Relaxed structures from a DFT study of the etch step *TiF2 + *O + HF(g) + HF(g) → *TiF2-F + *O-H + HF(g) (HF splitting its H-F bond over TiF2 and O, with a second HF as the proton's relay) on fluorinated anatase TiO2(101), with 5.2 terminal F and 5.2 bridging F per nm²

They can include metastable forms, forms that only their symmetry keeps from distorting, and reference structures, such as a clean host or a free molecule. Many lattices were held, and may come from another functional. Learned potentials proposed many of the starting structures, and made any amorphous part.

A slab (26 F, 2 H, 84 O and 48 Ti atoms), relaxed in r2SCAN+rVV10 with the first 42 atoms held:
160
Lattice="11.3252 0 0 0 10.2475 0 0 0 30" pbc="T T F"
F 3.767 3.546 6.002
F 7.538 3.544 6.002
F 11.314 3.545 6
F 1.879 8.669 6.002
F 5.65 8.667 6.001
F 9.429 8.669 6.001
F 3.764 1.224 7.089
F 7.542 1.224 7.09
F 11.317 1.224 7.089
F 1.877 6.347 7.089
F 5.652 6.347 7.089
F 9.429 6.348 7.089
Ti 3.766 3.128 7.697
Ti 7.542 3.128 7.697
Ti 11.317 3.127 7.695
Ti 1.878 8.25 7.697
Ti 5.652 8.25 7.697
Ti 9.428 8.251 7.696
O 1.878 3.411 7.979
O 5.653 3.412 7.982
O 9.428 3.411 7.98
O 3.765 8.535 7.982
O 7.541 8.535 7.98
O 11.316 8.536 7.98
O 3.765 4.921 8.495
O 7.541 4.921 8.493
O 11.316 4.92 8.493
O 1.878 10.044 8.495
O 5.653 10.044 8.493
O 9.428 10.045 8.494
Ti 3.766 0.142 8.724
Ti 7.541 0.141 8.724
Ti 11.317 0.142 8.724
Ti 1.879 5.265 8.725
Ti 5.654 5.265 8.725
Ti 9.43 5.266 8.725
O 3.767 1.957 9.402
O 7.542 1.957 9.403
O 11.316 1.958 9.403
O 1.879 7.081 9.402
O 5.655 7.081 9.403
O 9.43 7.081 9.403
O 1.879 4.926 10.569
O 5.654 4.926 10.569
O 9.429 4.926 10.567
O 3.766 10.049 10.568
O 7.54 10.049 10.567
O 11.316 10.05 10.568
Ti 3.767 1.675 11.264
Ti 7.542 1.677 11.264
Ti 11.318 1.677 11.264
Ti 1.878 6.799 11.265
Ti 5.653 6.8 11.265
Ti 9.429 6.801 11.265
O 1.88 2.02 11.469
O 5.654 2.02 11.469
O 9.429 2.02 11.468
O 3.766 7.143 11.468
O 7.541 7.143 11.469
O 11.317 7.144 11.469
O 3.768 3.509 12.028
O 7.541 3.51 12.024
O 11.317 3.51 12.024
O 1.879 8.633 12.026
O 5.654 8.633 12.025
O 9.429 8.633 12.025
Ti 1.88 3.855 12.227
Ti 5.654 3.856 12.222
Ti 9.43 3.854 12.221
Ti 3.765 8.978 12.224
Ti 7.541 8.979 12.222
Ti 11.316 8.979 12.223
O 3.767 0.587 12.907
O 7.541 0.59 12.908
O 11.318 0.591 12.908
O 1.88 5.714 12.909
O 5.651 5.713 12.911
O 9.428 5.713 12.906
O 1.878 3.559 14.097
O 5.658 3.555 14.099
O 9.429 3.554 14.092
O 3.766 8.677 14.097
O 7.54 8.679 14.095
O 11.316 8.681 14.096
Ti 3.766 0.283 14.774
Ti 7.542 0.289 14.775
Ti 11.319 0.29 14.775
Ti 1.878 5.41 14.777
Ti 5.652 5.411 14.78
Ti 9.429 5.414 14.774
O 1.88 0.633 14.98
O 5.655 0.633 14.978
O 9.43 0.64 14.974
O 3.766 5.76 14.983
O 7.539 5.759 14.978
O 11.317 5.759 14.98
O 3.769 2.124 15.521
O 7.539 2.121 15.549
O 11.32 2.123 15.546
O 1.879 7.247 15.542
O 5.652 7.245 15.544
O 9.429 7.246 15.539
Ti 5.65 2.46 15.744
Ti 9.431 2.463 15.746
Ti 7.541 7.584 15.748
Ti 1.885 2.457 15.76
Ti 3.765 7.584 15.759
Ti 11.318 7.586 15.752
O 1.885 4.347 16.437
O 5.642 4.34 16.438
O 9.425 4.35 16.421
O 3.765 9.472 16.435
O 7.547 9.471 16.427
O 11.316 9.474 16.43
O 1.917 2.187 17.61
O 5.618 2.179 17.614
O 9.434 2.202 17.608
O 3.759 7.317 17.621
O 7.539 7.319 17.609
O 11.32 7.321 17.611
Ti 1.874 4.029 18.267
Ti 5.65 4.042 18.274
Ti 9.428 4.049 18.255
Ti 3.759 9.155 18.267
Ti 7.548 9.166 18.258
Ti 11.324 9.168 18.262
O 7.543 4.391 18.484
O 11.309 4.398 18.477
O 1.884 9.505 18.512
O 5.653 9.509 18.497
O 9.432 9.492 18.514
O 3.76 4.335 18.57
O 7.546 0.764 18.997
O 11.317 0.758 19.028
O 1.883 5.877 19.043
O 5.643 5.875 19.026
O 9.425 5.894 19.038
O 3.769 0.755 19.081
Ti 5.656 1.05 19.285
Ti 9.434 1.047 19.313
Ti 7.54 6.167 19.318
Ti 11.315 6.168 19.325
Ti 1.883 1.043 19.373
Ti 3.758 6.152 19.358
F 1.693 2.928 19.893
F 5.798 2.932 19.895
F 9.43 2.956 19.899
F 0 8.071 19.91
F 3.773 8.071 19.917
F 7.524 8.074 19.906
F 1.832 0.541 21.036
F 5.743 0.58 21.017
F 9.4 0.637 21.009
F 7.524 5.74 21.008
F 11.308 5.734 21.013
F 3.776 5.783 21.055
F 3.654 2.771 21.538
H 4.08 2.437 22.31
H 5.433 1.054 22.59
F 5.04 1.542 23.291

A slab (25 F, 1 H, 84 O and 48 Ti atoms), relaxed in r2SCAN+rVV10 with the first 42 atoms held:
158
Lattice="11.3252 0 0 0 10.2475 0 0 0 30" pbc="T T F"
F 3.767 3.546 6.002
F 7.538 3.544 6.002
F 11.314 3.545 6
F 1.879 8.669 6.002
F 5.65 8.667 6.001
F 9.429 8.669 6.001
F 3.764 1.224 7.089
F 7.542 1.224 7.09
F 11.317 1.224 7.089
F 1.877 6.347 7.089
F 5.652 6.347 7.089
F 9.429 6.348 7.089
Ti 3.766 3.128 7.697
Ti 7.542 3.128 7.697
Ti 11.317 3.127 7.695
Ti 1.878 8.25 7.697
Ti 5.652 8.25 7.697
Ti 9.428 8.251 7.696
O 1.878 3.411 7.979
O 5.653 3.412 7.982
O 9.428 3.411 7.98
O 3.765 8.535 7.982
O 7.541 8.535 7.98
O 11.316 8.536 7.98
O 3.765 4.921 8.495
O 7.541 4.921 8.493
O 11.316 4.92 8.493
O 1.878 10.044 8.495
O 5.653 10.044 8.493
O 9.428 10.045 8.494
Ti 3.766 0.142 8.724
Ti 7.541 0.141 8.724
Ti 11.317 0.142 8.724
Ti 1.879 5.265 8.725
Ti 5.654 5.265 8.725
Ti 9.43 5.266 8.725
O 3.767 1.957 9.402
O 7.542 1.957 9.403
O 11.316 1.958 9.403
O 1.879 7.081 9.402
O 5.655 7.081 9.403
O 9.43 7.081 9.403
O 1.881 4.925 10.569
O 5.656 4.928 10.565
O 9.435 4.925 10.569
O 3.765 10.047 10.569
O 7.536 10.044 10.563
O 11.315 10.049 10.568
Ti 3.765 1.668 11.267
Ti 7.547 1.671 11.264
Ti 11.319 1.671 11.264
Ti 1.875 6.794 11.266
Ti 5.645 6.816 11.273
Ti 9.428 6.796 11.265
O 1.88 2.017 11.468
O 5.657 2.017 11.468
O 9.432 2.017 11.469
O 3.759 7.142 11.473
O 7.538 7.14 11.466
O 11.313 7.137 11.474
O 3.769 3.509 12.018
O 7.545 3.507 12.019
O 11.319 3.507 12.026
O 1.874 8.632 12.025
O 5.647 8.632 12.03
O 9.428 8.631 12.021
Ti 1.881 3.85 12.23
Ti 5.657 3.865 12.176
Ti 9.434 3.852 12.225
Ti 3.752 8.985 12.233
Ti 7.542 8.972 12.217
Ti 11.313 8.978 12.229
O 3.757 0.586 12.911
O 7.56 0.576 12.897
O 11.32 0.585 12.912
O 1.864 5.705 12.914
O 5.638 5.714 12.909
O 9.409 5.71 12.914
O 1.895 3.541 14.099
O 5.668 3.559 14.064
O 9.446 3.55 14.095
O 3.743 8.678 14.107
O 7.541 8.662 14.09
O 11.311 8.67 14.098
Ti 3.768 0.261 14.793
Ti 7.559 0.255 14.764
Ti 11.323 0.267 14.782
Ti 1.861 5.402 14.783
Ti 5.627 5.429 14.787
Ti 9.417 5.4 14.78
O 5.659 0.631 14.914
O 1.886 0.629 14.98
O 9.437 0.605 14.981
O 7.522 5.736 15.006
O 3.741 5.756 14.991
O 11.298 5.753 14.983
O 7.558 2.113 15.456
O 5.635 7.24 15.526
O 9.411 7.24 15.539
O 3.784 2.106 15.583
O 11.315 2.101 15.566
Ti 5.665 2.466 15.598
O 1.861 7.239 15.556
Ti 9.431 2.443 15.75
Ti 1.881 2.445 15.764
Ti 3.739 7.584 15.788
Ti 7.528 7.568 15.762
Ti 11.298 7.576 15.774
O 1.817 4.324 16.43
O 5.567 4.302 16.417
O 9.413 4.322 16.439
O 7.501 9.464 16.44
O 11.324 9.461 16.436
O 3.806 9.478 16.456
O 5.905 2.126 17.515
O 1.894 2.167 17.623
O 9.335 2.153 17.608
O 3.763 7.313 17.617
O 7.505 7.28 17.606
O 11.28 7.309 17.619
H 6.755 1.716 17.782
Ti 1.826 4.004 18.264
Ti 5.583 4.028 18.269
Ti 9.384 3.991 18.268
Ti 7.503 9.126 18.277
Ti 3.832 9.204 18.315
Ti 11.321 9.192 18.283
O 3.706 4.379 18.443
O 7.493 4.302 18.537
O 11.273 4.34 18.524
O 1.885 9.53 18.501
O 9.411 9.497 18.506
O 5.665 9.399 18.602
O 5.617 5.824 19.001
O 9.38 5.843 19.022
O 1.829 5.862 19.035
O 7.484 0.697 19.106
O 11.296 0.755 19.052
O 3.805 0.723 19.194
Ti 7.507 6.116 19.329
Ti 3.696 6.157 19.301
Ti 11.267 6.154 19.312
Ti 1.943 1.015 19.373
Ti 9.432 0.992 19.379
F 5.33 2.847 19.778
F 1.877 2.934 19.921
F 9.419 2.897 19.92
F 3.651 8.03 19.904
F 7.588 8.008 19.917
F 11.315 8.068 19.9
Ti 5.728 0.841 20.002
F 3.761 5.701 20.984
F 7.472 5.692 21.017
F 11.251 5.762 21.01
F 9.425 0.535 21.056
F 1.812 0.599 21.062
F 5.218 9.842 21.117
F 6.613 1.569 21.336

A slab (25 F, 1 H, 84 O and 48 Ti atoms), relaxed in r2SCAN+rVV10 with the first 42 atoms held:
158
Lattice="11.3252 0 0 0 10.2475 0 0 0 30" pbc="T T F"
F 3.767 3.546 6.002
F 7.538 3.544 6.002
F 11.314 3.545 6
F 1.879 8.669 6.002
F 5.65 8.667 6.001
F 9.429 8.669 6.001
F 3.764 1.224 7.089
F 7.542 1.224 7.09
F 11.317 1.224 7.089
F 1.877 6.347 7.089
F 5.652 6.347 7.089
F 9.429 6.348 7.089
Ti 3.766 3.128 7.697
Ti 7.542 3.128 7.697
Ti 11.317 3.127 7.695
Ti 1.878 8.25 7.697
Ti 5.652 8.25 7.697
Ti 9.428 8.251 7.696
O 1.878 3.411 7.979
O 5.653 3.412 7.982
O 9.428 3.411 7.98
O 3.765 8.535 7.982
O 7.541 8.535 7.98
O 11.316 8.536 7.98
O 3.765 4.921 8.495
O 7.541 4.921 8.493
O 11.316 4.92 8.493
O 1.878 10.044 8.495
O 5.653 10.044 8.493
O 9.428 10.045 8.494
Ti 3.766 0.142 8.724
Ti 7.541 0.141 8.724
Ti 11.317 0.142 8.724
Ti 1.879 5.265 8.725
Ti 5.654 5.265 8.725
Ti 9.43 5.266 8.725
O 3.767 1.957 9.402
O 7.542 1.957 9.403
O 11.316 1.958 9.403
O 1.879 7.081 9.402
O 5.655 7.081 9.403
O 9.43 7.081 9.403
O 1.879 4.925 10.566
O 5.657 4.928 10.566
O 9.431 4.925 10.57
O 3.767 10.048 10.568
O 7.538 10.045 10.567
O 11.314 10.049 10.568
Ti 3.77 1.675 11.264
Ti 7.541 1.677 11.265
Ti 11.317 1.678 11.264
Ti 1.88 6.798 11.265
Ti 5.651 6.796 11.266
Ti 9.425 6.797 11.266
O 1.88 2.016 11.469
O 5.657 2.017 11.471
O 9.43 2.017 11.471
O 3.764 7.144 11.469
O 7.54 7.142 11.465
O 11.313 7.139 11.471
O 3.767 3.51 12.018
O 7.546 3.507 12.026
O 11.317 3.509 12.02
O 1.876 8.633 12.023
O 5.653 8.631 12.033
O 9.426 8.631 12.023
Ti 1.882 3.851 12.221
Ti 5.655 3.858 12.23
Ti 9.43 3.853 12.222
Ti 3.764 8.98 12.226
Ti 7.538 8.978 12.214
Ti 11.314 8.977 12.214
O 3.768 0.589 12.907
O 7.551 0.579 12.905
O 11.316 0.588 12.909
O 1.873 5.709 12.906
O 5.652 5.716 12.908
O 9.41 5.708 12.916
O 1.882 3.546 14.09
O 9.448 3.549 14.101
O 5.658 3.563 14.085
O 3.753 8.682 14.099
O 7.546 8.668 14.103
O 11.306 8.671 14.09
Ti 3.779 0.29 14.777
Ti 7.54 0.279 14.774
Ti 11.321 0.288 14.773
Ti 1.875 5.406 14.774
Ti 5.641 5.392 14.783
Ti 9.418 5.399 14.783
O 1.882 0.635 14.975
O 5.66 0.622 14.965
O 9.434 0.615 14.99
O 3.757 5.758 14.978
O 7.533 5.754 14.994
O 11.303 5.76 14.966
O 3.774 2.118 15.548
O 7.554 2.125 15.469
O 1.871 7.238 15.549
O 5.65 7.247 15.528
O 11.309 2.107 15.573
O 9.415 7.236 15.558
Ti 9.42 2.446 15.743
Ti 1.888 2.451 15.749
Ti 7.524 7.586 15.735
Ti 11.306 7.579 15.725
Ti 5.671 2.449 15.772
Ti 3.762 7.585 15.752
O 1.83 4.34 16.413
O 5.623 4.344 16.432
O 9.405 4.321 16.442
O 0.014 9.461 16.418
O 3.797 9.48 16.44
O 7.523 9.478 16.455
O 9.313 2.15 17.628
O 1.916 2.191 17.608
O 5.789 2.181 17.572
O 3.798 7.325 17.602
O 7.498 7.317 17.637
O 11.298 7.319 17.605
Ti 1.864 4.043 18.247
Ti 0.031 9.14 18.238
Ti 5.621 3.916 18.257
Ti 9.384 4.043 18.28
Ti 7.506 9.087 18.269
Ti 3.836 9.169 18.269
O 3.735 4.4 18.422
O 11.286 4.351 18.504
O 1.904 9.519 18.481
O 9.427 9.573 18.459
O 7.489 4.304 18.579
O 5.691 9.502 18.573
O 0.046 0.794 18.977
O 1.843 5.877 19.011
O 9.385 5.852 19.008
O 3.799 0.758 19.12
O 5.635 5.86 19.079
Ti 1.985 1.052 19.329
Ti 9.624 1.062 19.263
Ti 3.755 6.142 19.31
Ti 11.29 6.144 19.305
Ti 7.476 6.108 19.385
O 7.518 0.546 19.584
F 5.246 2.859 19.863
F 9.466 2.943 19.911
F 1.901 2.957 19.901
F 3.679 8.024 19.884
F 11.289 8.071 19.887
Ti 5.567 0.876 20.025
F 7.609 8.005 19.95
H 7.807 0.402 20.512
F 1.834 0.631 21.017
F 9.599 0.626 20.996
F 3.712 5.673 20.991
F 11.271 5.749 21.002
F 7.537 5.673 21.069
F 4.986 9.867 21.092
F 6.351 1.542 21.483

A slab (25 F, 1 H, 84 O and 48 Ti atoms), relaxed in r2SCAN+rVV10 with the first 42 atoms held:
158
Lattice="11.3252 0 0 0 10.2475 0 0 0 30" pbc="T T F"
F 3.767 3.546 6.002
F 7.538 3.544 6.002
F 11.314 3.545 6
F 1.879 8.669 6.002
F 5.65 8.667 6.001
F 9.429 8.669 6.001
F 3.764 1.224 7.089
F 7.542 1.224 7.09
F 11.317 1.224 7.089
F 1.877 6.347 7.089
F 5.652 6.347 7.089
F 9.429 6.348 7.089
Ti 3.766 3.128 7.697
Ti 7.542 3.128 7.697
Ti 11.317 3.127 7.695
Ti 1.878 8.25 7.697
Ti 5.652 8.25 7.697
Ti 9.428 8.251 7.696
O 1.878 3.411 7.979
O 5.653 3.412 7.982
O 9.428 3.411 7.98
O 3.765 8.535 7.982
O 7.541 8.535 7.98
O 11.316 8.536 7.98
O 3.765 4.921 8.495
O 7.541 4.921 8.493
O 11.316 4.92 8.493
O 1.878 10.044 8.495
O 5.653 10.044 8.493
O 9.428 10.045 8.494
Ti 3.766 0.142 8.724
Ti 7.541 0.141 8.724
Ti 11.317 0.142 8.724
Ti 1.879 5.265 8.725
Ti 5.654 5.265 8.725
Ti 9.43 5.266 8.725
O 3.767 1.957 9.402
O 7.542 1.957 9.403
O 11.316 1.958 9.403
O 1.879 7.081 9.402
O 5.655 7.081 9.403
O 9.43 7.081 9.403
O 1.881 4.926 10.565
O 5.658 4.927 10.569
O 9.43 4.924 10.567
O 3.764 10.049 10.57
O 7.536 10.05 10.568
O 11.314 10.051 10.569
Ti 3.77 1.677 11.26
Ti 7.544 1.675 11.262
Ti 11.318 1.677 11.263
Ti 1.875 6.803 11.264
Ti 5.648 6.795 11.26
Ti 9.425 6.801 11.264
O 1.881 2.018 11.466
O 5.659 2.017 11.47
O 9.431 2.02 11.468
O 3.764 7.147 11.473
O 7.536 7.141 11.471
O 11.314 7.145 11.468
O 3.771 3.509 12.017
O 7.544 3.508 12.03
O 11.318 3.509 12.027
O 1.876 8.634 12.03
O 5.649 8.631 12.033
O 9.425 8.632 12.022
Ti 5.658 3.843 12.24
Ti 1.883 3.851 12.218
Ti 9.431 3.855 12.224
Ti 3.764 8.98 12.233
Ti 7.535 8.974 12.226
Ti 11.312 8.979 12.225
O 3.779 0.6 12.91
O 7.55 0.59 12.91
O 11.32 0.594 12.91
O 1.869 5.712 12.9
O 5.634 5.708 12.909
O 9.419 5.712 12.905
O 5.656 3.546 14.108
O 1.905 3.551 14.086
O 9.434 3.557 14.1
O 3.752 8.701 14.11
O 7.536 8.681 14.097
O 11.301 8.685 14.093
Ti 3.784 0.312 14.772
Ti 7.541 0.286 14.767
Ti 11.32 0.293 14.775
Ti 1.865 5.424 14.767
Ti 5.632 5.398 14.762
Ti 9.419 5.413 14.772
O 1.893 0.645 14.983
O 9.429 0.623 15.001
O 5.666 0.658 14.976
O 3.752 5.759 14.992
O 7.524 5.752 14.966
O 11.299 5.766 14.966
O 7.55 2.124 15.542
O 11.316 2.122 15.536
O 5.637 7.236 15.547
O 1.865 7.254 15.521
O 9.416 7.25 15.524
O 3.783 2.128 15.598
Ti 1.886 2.47 15.74
Ti 11.3 7.585 15.749
Ti 5.681 2.453 15.83
Ti 9.432 2.463 15.756
Ti 3.757 7.585 15.767
Ti 7.517 7.555 15.752
O 5.638 4.345 16.433
O 1.795 4.356 16.399
O 9.391 4.355 16.441
O 0.025 9.475 16.426
O 3.864 9.506 16.444
O 7.485 9.454 16.439
O 1.864 2.225 17.609
O 9.413 2.196 17.615
O 3.697 7.35 17.602
O 7.567 7.265 17.597
O 11.291 7.322 17.61
O 5.764 2.226 17.697
Ti 1.826 4.076 18.233
Ti 7.66 9.115 18.233
Ti 9.39 4.038 18.269
Ti 5.569 4.098 18.259
O 3.689 4.525 18.332
Ti 0.028 9.169 18.256
Ti 3.735 9.252 18.255
O 11.279 4.396 18.498
O 1.897 9.523 18.504
O 9.478 9.468 18.49
O 7.487 4.334 18.583
O 5.692 9.224 18.735
O 7.574 0.655 18.943
O 0.004 0.753 19.034
O 3.803 0.764 19
O 5.62 5.921 19.036
O 1.814 5.909 19.07
O 9.387 5.867 19.052
Ti 1.988 1.094 19.316
Ti 9.493 1.05 19.334
Ti 3.687 6.218 19.295
Ti 7.502 6.128 19.364
Ti 11.264 6.178 19.352
Ti 5.934 1.343 19.651
H 5.669 8.939 19.668
F 9.529 2.93 19.912
F 1.938 2.999 19.886
F 5.025 3.074 19.858
F 7.631 8.034 19.925
F 0.016 8.078 19.913
F 3.708 8.1 19.917
F 7.039 2.237 20.702
F 5.475 0.246 20.959
F 9.408 0.568 21.005
F 1.918 0.685 21.011
F 3.741 5.726 20.973
F 11.241 5.747 21.041
F 7.481 5.725 21.058
